Relaxed structures from a DFT study of an adlayer of NO on Si-terminated NiSi2(111)

They can include metastable forms and reference structures, such as a clean host or a free molecule. Learned potentials proposed many of the starting structures, and made any amorphous part.

A slab (NNi36OSi72), relaxed in rev-vdW-DF2 with the first 54 atoms held:
110
Lattice="11.5344 0 0 -5.7672 9.9891 0 0 0 27.5" pbc="T T F"
Si 0 2.22 6
Si 3.845 2.22 6
Si 7.69 2.22 6
Si -1.922 5.55 6
Si 1.922 5.55 6
Si 5.767 5.55 6
Si -3.845 8.879 6
Si 0 8.879 6
Si 3.845 8.879 6
Ni 1.922 1.11 6.785
Ni 5.767 1.11 6.785
Ni 9.612 1.11 6.785
Ni 0 4.44 6.785
Ni 3.845 4.44 6.785
Ni 7.69 4.44 6.785
Ni -1.922 7.769 6.785
Ni 1.922 7.769 6.785
Ni 5.767 7.769 6.785
Si 0 0 7.57
Si 3.845 0 7.57
Si 7.69 0 7.57
Si -1.922 3.33 7.57
Si 1.922 3.33 7.57
Si 5.767 3.33 7.57
Si -3.845 6.659 7.57
Si 0 6.659 7.57
Si 3.845 6.659 7.57
Si 1.922 1.11 9.139
Si 5.767 1.11 9.139
Si 9.612 1.11 9.139
Si 0 4.44 9.139
Si 3.845 4.44 9.139
Si 7.69 4.44 9.139
Si -1.922 7.769 9.139
Si 1.922 7.769 9.139
Si 5.767 7.769 9.139
Ni 0 0 9.924
Ni 3.845 0 9.924
Ni 7.69 0 9.924
Ni -1.922 3.33 9.924
Ni 1.922 3.33 9.924
Ni 5.767 3.33 9.924
Ni -3.845 6.659 9.924
Ni 0 6.659 9.924
Ni 3.845 6.659 9.924
Si 0 2.22 10.709
Si 3.845 2.22 10.709
Si 7.69 2.22 10.709
Si -1.922 5.55 10.709
Si 1.922 5.55 10.709
Si 5.767 5.55 10.709
Si -3.845 8.879 10.709
Si 0 8.879 10.709
Si 3.845 8.879 10.709
Si 7.733 0 12.278
Si -1.901 3.292 12.278
Si 1.953 3.312 12.281
Si 5.795 3.314 12.274
Si -3.827 6.634 12.271
Si 0.048 6.632 12.277
Si 3.876 6.642 12.281
Si -5.765 9.988 12.267
Si -1.891 9.987 12.271
Ni -1.89 5.493 13.031
Ni -3.862 8.889 13.012
Ni 0.066 8.879 13.031
Ni 0.034 2.206 13.092
Ni 3.878 2.202 13.067
Ni 7.702 2.212 13.112
Ni 1.967 5.524 13.064
Ni 5.799 5.53 13.067
Ni 3.874 8.857 13.092
Si -1.9 7.756 13.618
Si 1.958 1.097 13.885
Si 5.787 1.088 13.915
Si 9.635 1.097 13.882
Si 0.039 4.427 13.881
Si 3.888 4.415 13.882
Si 7.718 4.433 13.915
Si 1.953 7.742 13.88
Si 5.796 7.744 13.885
Si -1.87 5.487 15.413
Si -3.843 8.878 15.36
Si 0.081 8.865 15.413
Si 0.059 2.185 15.486
Si 3.894 2.196 15.462
Si 7.715 2.205 15.511
Si 2.002 5.504 15.457
Si 5.813 5.519 15.462
Si 3.904 8.846 15.486
Ni -1.887 7.749 15.778
Ni 1.994 1.047 16.214
Ni 9.649 1.089 16.183
Ni 0.066 4.43 16.2
Ni 3.904 4.405 16.182
Ni 1.964 7.717 16.2
Ni 5.858 7.738 16.214
Ni 5.783 1.044 16.258
Ni 7.755 4.459 16.258
Si -1.857 3.317 16.931
Si 1.979 3.293 16.922
Si 5.813 3.303 16.939
Si 3.905 6.629 16.922
Si -0.061 6.695 16.902
Si 1.967 9.94 16.931
Si -3.641 6.787 17.036
Si -1.931 9.749 17.036
Si -5.717 9.96 16.952
N -2.188 7.923 17.722
O -1.002 7.239 18.279

A slab (NNi36OSi72), relaxed in rev-vdW-DF2 with the first 54 atoms held:
110
Lattice="11.5344 0 0 -5.7672 9.9891 0 0 0 27.5" pbc="T T F"
Si 0 2.22 6
Si 3.845 2.22 6
Si 7.69 2.22 6
Si -1.922 5.55 6
Si 1.922 5.55 6
Si 5.767 5.55 6
Si -3.845 8.879 6
Si 0 8.879 6
Si 3.845 8.879 6
Ni 1.922 1.11 6.785
Ni 5.767 1.11 6.785
Ni 9.612 1.11 6.785
Ni 0 4.44 6.785
Ni 3.845 4.44 6.785
Ni 7.69 4.44 6.785
Ni -1.922 7.769 6.785
Ni 1.922 7.769 6.785
Ni 5.767 7.769 6.785
Si 0 0 7.57
Si 3.845 0 7.57
Si 7.69 0 7.57
Si -1.922 3.33 7.57
Si 1.922 3.33 7.57
Si 5.767 3.33 7.57
Si -3.845 6.659 7.57
Si 0 6.659 7.57
Si 3.845 6.659 7.57
Si 1.922 1.11 9.139
Si 5.767 1.11 9.139
Si 9.612 1.11 9.139
Si 0 4.44 9.139
Si 3.845 4.44 9.139
Si 7.69 4.44 9.139
Si -1.922 7.769 9.139
Si 1.922 7.769 9.139
Si 5.767 7.769 9.139
Ni 0 0 9.924
Ni 3.845 0 9.924
Ni 7.69 0 9.924
Ni -1.922 3.33 9.924
Ni 1.922 3.33 9.924
Ni 5.767 3.33 9.924
Ni -3.845 6.659 9.924
Ni 0 6.659 9.924
Ni 3.845 6.659 9.924
Si 0 2.22 10.709
Si 3.845 2.22 10.709
Si 7.69 2.22 10.709
Si -1.922 5.55 10.709
Si 1.922 5.55 10.709
Si 5.767 5.55 10.709
Si -3.845 8.879 10.709
Si 0 8.879 10.709
Si 3.845 8.879 10.709
Si -1.905 3.304 12.271
Si 1.97 3.302 12.277
Si 5.798 3.312 12.281
Si -3.842 6.658 12.267
Si 0.031 6.657 12.271
Si 3.888 6.66 12.278
Si -5.746 9.952 12.278
Si -1.892 9.971 12.281
Si 1.95 9.973 12.274
Ni 0.032 2.163 13.031
Ni 1.988 5.55 13.031
Ni -1.94 5.559 13.011
Ni 3.889 2.195 13.064
Ni 7.721 2.2 13.067
Ni 5.796 5.527 13.092
Ni -3.811 8.865 13.092
Ni 0.033 8.862 13.067
Ni 3.857 8.872 13.113
Si 0.022 4.427 13.618
Si 1.961 1.097 13.881
Si 5.81 1.085 13.882
Si 9.64 1.104 13.915
Si 3.875 4.412 13.88
Si 7.718 4.415 13.885
Si 1.942 7.748 13.915
Si -1.887 7.757 13.885
Si 5.79 7.756 13.882
Si 0.052 2.157 15.413
Si -1.921 5.549 15.36
Si 2.003 5.536 15.413
Si 3.924 2.174 15.457
Si 7.735 2.189 15.462
Si 5.826 5.516 15.485
Si -3.786 8.845 15.486
Si 0.049 8.856 15.462
Si 3.87 8.865 15.511
Ni 0.035 4.419 15.778
Ni 1.989 1.101 16.2
Ni 5.826 1.076 16.182
Ni 3.886 4.387 16.2
Ni 7.779 4.409 16.213
Ni -1.851 7.706 16.214
Ni 5.803 7.749 16.183
Ni 9.677 1.129 16.259
Ni 1.938 7.703 16.259
Si 5.827 3.3 16.922
Si 1.861 3.365 16.901
Si 3.888 6.61 16.931
Si -5.703 9.976 16.931
Si -1.866 9.952 16.922
Si 1.968 9.963 16.939
Si -1.719 3.458 17.037
Si -0.009 6.419 17.036
Si -3.796 6.631 16.952
N -0.265 4.594 17.723
O 0.921 3.909 18.279

A slab (NNi36OSi72), relaxed in rev-vdW-DF2 with the first 54 atoms held:
110
Lattice="11.5344 0 0 -5.7672 9.9891 0 0 0 27.5" pbc="T T F"
Si 0 2.22 6
Si 3.845 2.22 6
Si 7.69 2.22 6
Si -1.922 5.55 6
Si 1.922 5.55 6
Si 5.767 5.55 6
Si -3.845 8.879 6
Si 0 8.879 6
Si 3.845 8.879 6
Ni 1.922 1.11 6.785
Ni 5.767 1.11 6.785
Ni 9.612 1.11 6.785
Ni 0 4.44 6.785
Ni 3.845 4.44 6.785
Ni 7.69 4.44 6.785
Ni -1.922 7.769 6.785
Ni 1.922 7.769 6.785
Ni 5.767 7.769 6.785
Si 0 0 7.57
Si 3.845 0 7.57
Si 7.69 0 7.57
Si -1.922 3.33 7.57
Si 1.922 3.33 7.57
Si 5.767 3.33 7.57
Si -3.845 6.659 7.57
Si 0 6.659 7.57
Si 3.845 6.659 7.57
Si 1.922 1.11 9.139
Si 5.767 1.11 9.139
Si 9.612 1.11 9.139
Si 0 4.44 9.139
Si 3.845 4.44 9.139
Si 7.69 4.44 9.139
Si -1.922 7.769 9.139
Si 1.922 7.769 9.139
Si 5.767 7.769 9.139
Ni 0 0 9.924
Ni 3.845 0 9.924
Ni 7.69 0 9.924
Ni -1.922 3.33 9.924
Ni 1.922 3.33 9.924
Ni 5.767 3.33 9.924
Ni -3.845 6.659 9.924
Ni 0 6.659 9.924
Ni 3.845 6.659 9.924
Si 0 2.22 10.709
Si 3.845 2.22 10.709
Si 7.69 2.22 10.709
Si -1.922 5.55 10.709
Si 1.922 5.55 10.709
Si 5.767 5.55 10.709
Si -3.845 8.879 10.709
Si 0 8.879 10.709
Si 3.845 8.879 10.709
Si -1.896 3.321 12.281
Si 1.954 3.315 12.276
Si 5.781 3.304 12.271
Si -3.808 6.639 12.28
Si 0.026 6.643 12.279
Si 3.875 6.631 12.273
Si -5.728 9.976 12.275
Si -1.892 9.978 12.277
Si 1.94 9.978 12.274
Ni 7.704 2.215 13.043
Ni 5.803 5.507 13.04
Ni 3.871 8.859 13.017
Ni 0.039 2.207 13.062
Ni 3.865 2.2 13.099
Ni -1.894 5.53 13.075
Ni 1.954 5.533 13.056
Ni -3.801 8.867 13.059
Ni 0.03 8.862 13.056
Si 9.626 1.104 13.818
Si 5.807 7.73 13.804
Si 1.938 1.081 13.915
Si 5.809 1.083 13.889
Si 0.045 4.427 13.878
Si 3.873 4.438 13.898
Si 7.706 4.406 13.895
Si -1.873 7.761 13.877
Si 1.943 7.75 13.868
Si 3.928 8.86 15.331
Si 0.048 2.202 15.461
Si 3.834 2.171 15.482
Si 7.711 2.163 15.463
Si -1.875 5.519 15.451
Si 1.994 5.526 15.477
Si 5.795 5.503 15.454
Si -3.778 8.846 15.459
Si 0.072 8.876 15.483
Ni 9.664 1.094 16.085
Ni 5.847 7.724 16.065
Ni 5.754 1.105 16.162
Ni 0.046 4.414 16.172
Ni 3.883 4.373 16.181
Ni 7.747 4.405 16.186
Ni -1.865 7.735 16.169
Ni 1.966 7.733 16.176
Ni 1.913 1.049 16.254
Si -1.877 3.278 16.88
Si 1.955 3.296 16.923
Si 5.813 3.304 16.89
Si -3.812 6.634 16.878
Si 0.05 6.632 16.883
Si -1.888 9.953 16.919
Si 5.735 9.901 16.993
Si 3.948 7.281 17.316
Si 2.6 9.639 17.349
N 3.847 8.777 18.394
O 5.103 9.506 18.552

A slab (N4Ni36O4Si72), relaxed in rev-vdW-DF2 with the first 54 atoms held:
116
Lattice="11.5344 0 0 -5.7672 9.9891 0 0 0 27.5" pbc="T T F"
Si 0 2.22 6
Si 3.845 2.22 6
Si 7.69 2.22 6
Si -1.922 5.55 6
Si 1.922 5.55 6
Si 5.767 5.55 6
Si -3.845 8.879 6
Si 0 8.879 6
Si 3.845 8.879 6
Ni 1.922 1.11 6.785
Ni 5.767 1.11 6.785
Ni 9.612 1.11 6.785
Ni 0 4.44 6.785
Ni 3.845 4.44 6.785
Ni 7.69 4.44 6.785
Ni -1.922 7.769 6.785
Ni 1.922 7.769 6.785
Ni 5.767 7.769 6.785
Si 0 0 7.57
Si 3.845 0 7.57
Si 7.69 0 7.57
Si -1.922 3.33 7.57
Si 1.922 3.33 7.57
Si 5.767 3.33 7.57
Si -3.845 6.659 7.57
Si 0 6.659 7.57
Si 3.845 6.659 7.57
Si 1.922 1.11 9.139
Si 5.767 1.11 9.139
Si 9.612 1.11 9.139
Si 0 4.44 9.139
Si 3.845 4.44 9.139
Si 7.69 4.44 9.139
Si -1.922 7.769 9.139
Si 1.922 7.769 9.139
Si 5.767 7.769 9.139
Ni 0 0 9.924
Ni 3.845 0 9.924
Ni 7.69 0 9.924
Ni -1.922 3.33 9.924
Ni 1.922 3.33 9.924
Ni 5.767 3.33 9.924
Ni -3.845 6.659 9.924
Ni 0 6.659 9.924
Ni 3.845 6.659 9.924
Si 0 2.22 10.709
Si 3.845 2.22 10.709
Si 7.69 2.22 10.709
Si -1.922 5.55 10.709
Si 1.922 5.55 10.709
Si 5.767 5.55 10.709
Si -3.845 8.879 10.709
Si 0 8.879 10.709
Si 3.845 8.879 10.709
Si -1.875 3.298 12.279
Si 1.909 3.298 12.268
Si 5.79 3.325 12.271
Si 0.003 6.609 12.299
Si 3.87 6.635 12.277
Si -3.809 6.66 12.291
Si -5.737 9.98 12.279
Si -1.911 9.96 12.294
Si 1.956 9.957 12.29
Ni 3.828 2.236 13.004
Ni 7.734 2.214 13.013
Ni 1.954 5.494 13.038
Ni 0.019 8.819 13.009
Ni 3.896 8.846 13.042
Ni -1.923 5.496 13.058
Ni 5.806 5.538 13.055
Ni -3.829 8.886 13.097
Ni 0.036 2.178 13.155
Si 5.778 1.082 13.665
Si 1.935 7.74 13.81
Si 9.612 1.065 13.886
Si -0.001 4.417 13.921
Si 3.873 4.439 13.901
Si 7.713 4.385 13.921
Si -1.899 7.725 13.89
Si 5.799 7.755 13.922
Si 1.961 1.1 14.011
Si 7.71 2.112 15.393
Si 3.83 2.28 15.361
Si 1.929 5.489 15.394
Si 5.813 5.524 15.416
Si 3.873 8.824 15.41
Si -1.97 5.456 15.476
Si -3.882 8.892 15.516
Si 0.044 2.171 15.594
Ni 5.69 1.093 15.819
Si -0.027 8.803 15.756
Ni 1.912 7.717 16.049
Ni -2.094 7.63 16.118
Ni 9.619 1.023 16.203
Ni 7.623 4.279 16.245
Ni -0.018 4.402 16.206
Ni 3.873 4.459 16.234
Ni 5.728 7.746 16.253
Ni 2.059 1.126 16.409
Si 7.62 6.53 16.948
Si 5.743 3.143 17.024
Si 9.557 3.235 16.954
Si 1.962 3.392 17.032
Si -5.742 9.966 17.038
Si 3.907 6.636 17.078
Si 2.145 9.865 17.295
Si 4.126 0.355 17.441
N -0.976 8.633 17.352
N 5.657 1.384 17.775
Si 0.831 6.796 17.81
N 0.473 5.109 18.028
N 2.53 7.404 18.047
O 6.799 0.712 18.353
O -0.395 7.765 18.429
O 1.555 4.226 18.479
O 2.721 8.758 18.535

A slab (N4Ni36O4Si72), relaxed in rev-vdW-DF2 with the first 54 atoms held:
116
Lattice="11.5344 0 0 -5.7672 9.9891 0 0 0 27.5" pbc="T T F"
Si 0 2.22 6
Si 3.845 2.22 6
Si 7.69 2.22 6
Si -1.922 5.55 6
Si 1.922 5.55 6
Si 5.767 5.55 6
Si -3.845 8.879 6
Si 0 8.879 6
Si 3.845 8.879 6
Ni 1.922 1.11 6.785
Ni 5.767 1.11 6.785
Ni 9.612 1.11 6.785
Ni 0 4.44 6.785
Ni 3.845 4.44 6.785
Ni 7.69 4.44 6.785
Ni -1.922 7.769 6.785
Ni 1.922 7.769 6.785
Ni 5.767 7.769 6.785
Si 0 0 7.57
Si 3.845 0 7.57
Si 7.69 0 7.57
Si -1.922 3.33 7.57
Si 1.922 3.33 7.57
Si 5.767 3.33 7.57
Si -3.845 6.659 7.57
Si 0 6.659 7.57
Si 3.845 6.659 7.57
Si 1.922 1.11 9.139
Si 5.767 1.11 9.139
Si 9.612 1.11 9.139
Si 0 4.44 9.139
Si 3.845 4.44 9.139
Si 7.69 4.44 9.139
Si -1.922 7.769 9.139
Si 1.922 7.769 9.139
Si 5.767 7.769 9.139
Ni 0 0 9.924
Ni 3.845 0 9.924
Ni 7.69 0 9.924
Ni -1.922 3.33 9.924
Ni 1.922 3.33 9.924
Ni 5.767 3.33 9.924
Ni -3.845 6.659 9.924
Ni 0 6.659 9.924
Ni 3.845 6.659 9.924
Si 0 2.22 10.709
Si 3.845 2.22 10.709
Si 7.69 2.22 10.709
Si -1.922 5.55 10.709
Si 1.922 5.55 10.709
Si 5.767 5.55 10.709
Si -3.845 8.879 10.709
Si 0 8.879 10.709
Si 3.845 8.879 10.709
Si -1.874 3.303 12.288
Si 1.917 3.296 12.273
Si 5.795 3.325 12.27
Si -0.003 6.6 12.284
Si 3.872 6.634 12.276
Si -3.821 6.663 12.29
Si -5.739 9.974 12.291
Si -1.922 9.963 12.282
Si 1.953 9.957 12.278
Ni 3.841 2.232 13.009
Ni 7.738 2.206 13.016
Ni 1.952 5.503 13.04
Ni 0.002 8.809 12.998
Ni 0.042 2.178 13.144
Ni -1.933 5.515 13.073
Ni 5.801 5.537 13.055
Ni 3.877 8.843 13.053
Ni -3.822 8.884 13.125
Si 5.783 1.069 13.669
Si 1.918 7.75 13.806
Si 9.625 1.07 13.893
Si -0.003 4.419 13.903
Si 3.87 4.44 13.901
Si 7.707 4.389 13.925
Si -1.918 7.721 13.947
Si 5.797 7.755 13.93
Si 1.971 1.106 14.025
Si 7.733 2.128 15.398
Si 3.858 2.276 15.366
Si 1.933 5.509 15.391
Si 5.809 5.527 15.419
Si -0.051 8.807 15.412
Si 3.882 8.841 15.425
Si -1.961 5.488 15.492
Si 0.078 2.174 15.587
Si -3.839 8.885 15.561
Ni 5.735 1.071 15.821
Ni 1.879 7.778 16.041
Ni 9.653 1.037 16.215
Ni -0.018 4.406 16.177
Ni 3.869 4.461 16.233
Ni -1.995 7.664 16.224
Ni 7.63 4.298 16.25
Ni 5.741 7.75 16.262
Ni 2.106 1.122 16.421
Si 9.567 3.243 16.946
Si 5.742 3.121 17.021
Si 7.624 6.534 16.965
Si -5.704 9.976 17.041
Si 1.953 3.423 17.058
Si 3.861 6.655 17.059
Si 2.151 9.903 17.298
Si 4.16 0.276 17.389
N 5.634 1.362 17.782
Si 0.726 6.93 17.777
N -1.429 8.561 17.839
N 0.414 5.213 17.936
N 2.464 7.441 18.009
O 6.806 0.734 18.359
O 1.517 4.381 18.436
O 2.723 8.778 18.518
O -0.282 8.012 18.555

A slab (N4Ni36O4Si72), relaxed in rev-vdW-DF2 with the first 54 atoms held:
116
Lattice="11.5344 0 0 -5.7672 9.9891 0 0 0 27.5" pbc="T T F"
Si 0 2.22 6
Si 3.845 2.22 6
Si 7.69 2.22 6
Si -1.922 5.55 6
Si 1.922 5.55 6
Si 5.767 5.55 6
Si -3.845 8.879 6
Si 0 8.879 6
Si 3.845 8.879 6
Ni 1.922 1.11 6.785
Ni 5.767 1.11 6.785
Ni 9.612 1.11 6.785
Ni 0 4.44 6.785
Ni 3.845 4.44 6.785
Ni 7.69 4.44 6.785
Ni -1.922 7.769 6.785
Ni 1.922 7.769 6.785
Ni 5.767 7.769 6.785
Si 0 0 7.57
Si 3.845 0 7.57
Si 7.69 0 7.57
Si -1.922 3.33 7.57
Si 1.922 3.33 7.57
Si 5.767 3.33 7.57
Si -3.845 6.659 7.57
Si 0 6.659 7.57
Si 3.845 6.659 7.57
Si 1.922 1.11 9.139
Si 5.767 1.11 9.139
Si 9.612 1.11 9.139
Si 0 4.44 9.139
Si 3.845 4.44 9.139
Si 7.69 4.44 9.139
Si -1.922 7.769 9.139
Si 1.922 7.769 9.139
Si 5.767 7.769 9.139
Ni 0 0 9.924
Ni 3.845 0 9.924
Ni 7.69 0 9.924
Ni -1.922 3.33 9.924
Ni 1.922 3.33 9.924
Ni 5.767 3.33 9.924
Ni -3.845 6.659 9.924
Ni 0 6.659 9.924
Ni 3.845 6.659 9.924
Si 0 2.22 10.709
Si 3.845 2.22 10.709
Si 7.69 2.22 10.709
Si -1.922 5.55 10.709
Si 1.922 5.55 10.709
Si 5.767 5.55 10.709
Si -3.845 8.879 10.709
Si 0 8.879 10.709
Si 3.845 8.879 10.709
Si -1.882 3.302 12.293
Si 1.946 3.26 12.28
Si 5.804 3.313 12.272
Si -0.008 6.623 12.284
Si 3.866 6.64 12.274
Si -3.826 6.677 12.296
Si -1.919 9.947 12.282
Si -5.74 9.975 12.28
Si 1.941 9.975 12.277
Ni 3.902 2.16 13.034
Ni 7.722 2.201 13.046
Ni 1.918 5.48 12.976
Ni 5.798 5.545 13.044
Ni 0.01 8.858 13.044
Ni 3.867 8.86 13.034
Ni 0.053 2.178 13.104
Ni -1.931 5.521 13.064
Ni -3.843 8.895 13.152
Si 1.937 7.706 13.74
Si 3.846 4.412 13.752
Si 5.829 1.062 13.938
Si 9.655 1.081 13.88
Si -0.015 4.397 13.905
Si 7.689 4.412 13.916
Si -1.919 7.74 13.904
Si 5.775 7.755 13.934
Si 1.98 1.121 14.042
Si 3.951 2.199 15.376
Si 7.748 2.163 15.421
Si 1.864 5.469 15.351
Si 5.779 5.568 15.415
Si -0.011 8.824 15.431
Si 3.871 8.858 15.41
Si -2.002 5.513 15.489
Si 0.099 2.208 15.554
Si -3.842 8.935 15.602
Ni 1.897 7.72 15.928
Ni 3.806 4.5 15.959
Ni 9.682 1.071 16.163
Ni -0.102 4.41 16.167
Ni -1.973 7.71 16.166
Ni 5.85 1.053 16.282
Ni 7.572 4.365 16.251
Ni 5.722 7.773 16.289
Ni 2.11 1.204 16.444
Si 9.529 3.264 16.91
Si 0.056 0.023 17.049
Si 7.633 6.586 16.994
Si 2.074 9.861 16.974
Si 5.697 3.276 17.063
Si -1.736 9.918 17.191
Si 3.99 6.549 17.293
Si 2.457 3.357 17.454
Si 0.725 6.928 17.689
N 0.521 5.195 17.804
N 4.193 3.996 17.866
N 2.446 7.45 17.909
N -1.607 8.329 18.026
O 2.574 8.855 18.331
O 1.63 4.498 18.415
O 4.329 5.319 18.494
O -0.268 7.965 18.526

A slab (N4Ni36O4Si72), relaxed in rev-vdW-DF2 with the first 54 atoms held:
116
Lattice="11.5344 0 0 -5.7672 9.9891 0 0 0 27.5" pbc="T T F"
Si 0 2.22 6
Si 3.845 2.22 6
Si 7.69 2.22 6
Si -1.922 5.55 6
Si 1.922 5.55 6
Si 5.767 5.55 6
Si -3.845 8.879 6
Si 0 8.879 6
Si 3.845 8.879 6
Ni 1.922 1.11 6.785
Ni 5.767 1.11 6.785
Ni 9.612 1.11 6.785
Ni 0 4.44 6.785
Ni 3.845 4.44 6.785
Ni 7.69 4.44 6.785
Ni -1.922 7.769 6.785
Ni 1.922 7.769 6.785
Ni 5.767 7.769 6.785
Si 0 0 7.57
Si 3.845 0 7.57
Si 7.69 0 7.57
Si -1.922 3.33 7.57
Si 1.922 3.33 7.57
Si 5.767 3.33 7.57
Si -3.845 6.659 7.57
Si 0 6.659 7.57
Si 3.845 6.659 7.57
Si 1.922 1.11 9.139
Si 5.767 1.11 9.139
Si 9.612 1.11 9.139
Si 0 4.44 9.139
Si 3.845 4.44 9.139
Si 7.69 4.44 9.139
Si -1.922 7.769 9.139
Si 1.922 7.769 9.139
Si 5.767 7.769 9.139
Ni 0 0 9.924
Ni 3.845 0 9.924
Ni 7.69 0 9.924
Ni -1.922 3.33 9.924
Ni 1.922 3.33 9.924
Ni 5.767 3.33 9.924
Ni -3.845 6.659 9.924
Ni 0 6.659 9.924
Ni 3.845 6.659 9.924
Si 0 2.22 10.709
Si 3.845 2.22 10.709
Si 7.69 2.22 10.709
Si -1.922 5.55 10.709
Si 1.922 5.55 10.709
Si 5.767 5.55 10.709
Si -3.845 8.879 10.709
Si 0 8.879 10.709
Si 3.845 8.879 10.709
Si 0.02 0.007 12.277
Si -1.894 3.329 12.274
Si 1.968 3.318 12.281
Si 5.803 3.285 12.28
Si -3.812 6.642 12.272
Si 0.036 6.643 12.283
Si 3.862 6.629 12.28
Si -1.874 9.976 12.28
Si 1.929 9.973 12.285
Ni 0.034 2.226 13.049
Ni 5.797 5.486 13.013
Ni -3.802 8.887 13.032
Ni 3.848 8.866 13.011
Ni 3.889 2.196 13.075
Ni 7.743 2.2 13.075
Ni -1.893 5.545 13.06
Ni 1.958 5.527 13.07
Ni 0.029 8.845 13.093
Si 5.793 7.723 13.692
Si 1.962 1.112 13.868
Si 5.81 1.081 13.926
Si 9.67 1.073 13.901
Si 0.038 4.44 13.892
Si 3.878 4.415 13.932
Si 7.723 4.415 13.915
Si 1.951 7.738 13.932
Si -1.891 7.757 13.912
Si 7.773 2.189 15.441
Si 0.035 2.254 15.428
Si -1.886 5.526 15.443
Si 5.809 5.467 15.39
Si -3.795 8.899 15.384
Si 3.872 8.853 15.375
Si 3.918 2.227 15.494
Si 1.99 5.551 15.498
Si 0.031 8.863 15.526
Ni 5.806 7.728 15.862
Ni 1.95 1.129 16.156
Ni 5.784 1.114 16.221
Ni 9.717 1.059 16.218
Ni 0.024 4.445 16.186
Ni 7.739 4.447 16.238
Ni 3.865 4.462 16.238
Ni -1.972 7.75 16.24
Ni 1.932 7.778 16.248
Si 1.911 3.316 16.949
Si -5.656 9.872 16.9
Si -1.889 3.27 16.971
Si -0.049 6.639 16.959
Si 7.622 6.681 17.033
Si -1.966 9.974 16.986
Si 6.202 3.088 17.381
Si 2.396 9.776 17.398
Si 4.547 6.531 17.578
N 3.048 7.446 17.82
N 6.107 7.5 17.843
N 6.749 0.761 17.884
N 4.759 3.97 17.893
O 6.167 8.89 18.302
O 6.98 2.042 18.526
O 5.041 5.245 18.566
O 3.12 8.715 18.55

A slab (N6Ni36O6Si72), relaxed in rev-vdW-DF2 with the first 54 atoms held:
120
Lattice="11.5344 0 0 -5.7672 9.9891 0 0 0 27.5" pbc="T T F"
Si 0 2.22 6
Si 3.845 2.22 6
Si 7.69 2.22 6
Si -1.922 5.55 6
Si 1.922 5.55 6
Si 5.767 5.55 6
Si -3.845 8.879 6
Si 0 8.879 6
Si 3.845 8.879 6
Ni 1.922 1.11 6.785
Ni 5.767 1.11 6.785
Ni 9.612 1.11 6.785
Ni 0 4.44 6.785
Ni 3.845 4.44 6.785
Ni 7.69 4.44 6.785
Ni -1.922 7.769 6.785
Ni 1.922 7.769 6.785
Ni 5.767 7.769 6.785
Si 0 0 7.57
Si 3.845 0 7.57
Si 7.69 0 7.57
Si -1.922 3.33 7.57
Si 1.922 3.33 7.57
Si 5.767 3.33 7.57
Si -3.845 6.659 7.57
Si 0 6.659 7.57
Si 3.845 6.659 7.57
Si 1.922 1.11 9.139
Si 5.767 1.11 9.139
Si 9.612 1.11 9.139
Si 0 4.44 9.139
Si 3.845 4.44 9.139
Si 7.69 4.44 9.139
Si -1.922 7.769 9.139
Si 1.922 7.769 9.139
Si 5.767 7.769 9.139
Ni 0 0 9.924
Ni 3.845 0 9.924
Ni 7.69 0 9.924
Ni -1.922 3.33 9.924
Ni 1.922 3.33 9.924
Ni 5.767 3.33 9.924
Ni -3.845 6.659 9.924
Ni 0 6.659 9.924
Ni 3.845 6.659 9.924
Si 0 2.22 10.709
Si 3.845 2.22 10.709
Si 7.69 2.22 10.709
Si -1.922 5.55 10.709
Si 1.922 5.55 10.709
Si 5.767 5.55 10.709
Si -3.845 8.879 10.709
Si 0 8.879 10.709
Si 3.845 8.879 10.709
Si 0.05 0.001 12.271
Si -1.894 3.34 12.274
Si 1.925 3.304 12.277
Si 5.784 3.296 12.284
Si 0.007 6.63 12.31
Si 3.868 6.637 12.289
Si -3.798 6.652 12.287
Si -1.896 9.934 12.302
Si 1.955 9.964 12.295
Ni 3.835 2.173 13.003
Ni 7.736 2.212 13.02
Ni 1.937 5.506 13.038
Ni 5.816 5.521 13.037
Ni 0.04 8.842 13.024
Ni 3.919 8.863 13.008
Ni 0.01 2.219 13.071
Ni -1.91 5.532 13.118
Ni -3.82 8.854 13.084
Si 5.774 1.083 13.79
Si 3.86 4.401 13.813
Si 1.956 7.751 13.833
Si 1.903 1.077 13.937
Si 9.636 1.077 13.865
Si 7.715 4.395 13.937
Si 5.809 7.725 13.902
Si 0.004 4.427 13.981
Si -1.872 7.772 13.989
Si 3.895 8.816 15.344
Si 7.681 2.136 15.368
Si 3.7 2.265 15.391
Si 5.778 5.483 15.392
Si -0.031 2.255 15.48
Si 1.842 5.572 15.469
Si -3.881 8.88 15.503
Si -1.971 5.537 15.555
Si -0.027 8.907 15.872
Ni 5.62 1.248 16.002
Ni 3.747 4.518 16.06
Ni 1.923 7.854 16.08
Ni 1.78 1.088 16.213
Ni 9.587 1.054 16.163
Ni 5.724 7.686 16.224
Ni 7.608 4.326 16.285
Ni -0.088 4.427 16.282
Ni -2.054 7.733 16.266
Si 9.547 3.235 16.942
Si 5.665 9.884 16.925
Si 7.613 6.574 16.967
Si 6.008 3.12 17.338
Si 4.198 6.414 17.357
Si 2.428 9.788 17.419
N -0.86 8.658 17.588
Si 4.606 0.394 17.756
Si 2.778 3.486 17.768
Si 1.011 6.88 17.826
N 2.432 1.8 17.866
N 0.742 5.179 17.865
N 4.512 3.947 18.003
N 2.749 7.336 18.012
N 6.065 1.405 18.082
O 7.233 0.69 18.529
O 3.316 0.928 18.645
O 1.684 4.401 18.636
O 4.753 5.287 18.575
O -0.184 7.783 18.586
O 3.053 8.655 18.571
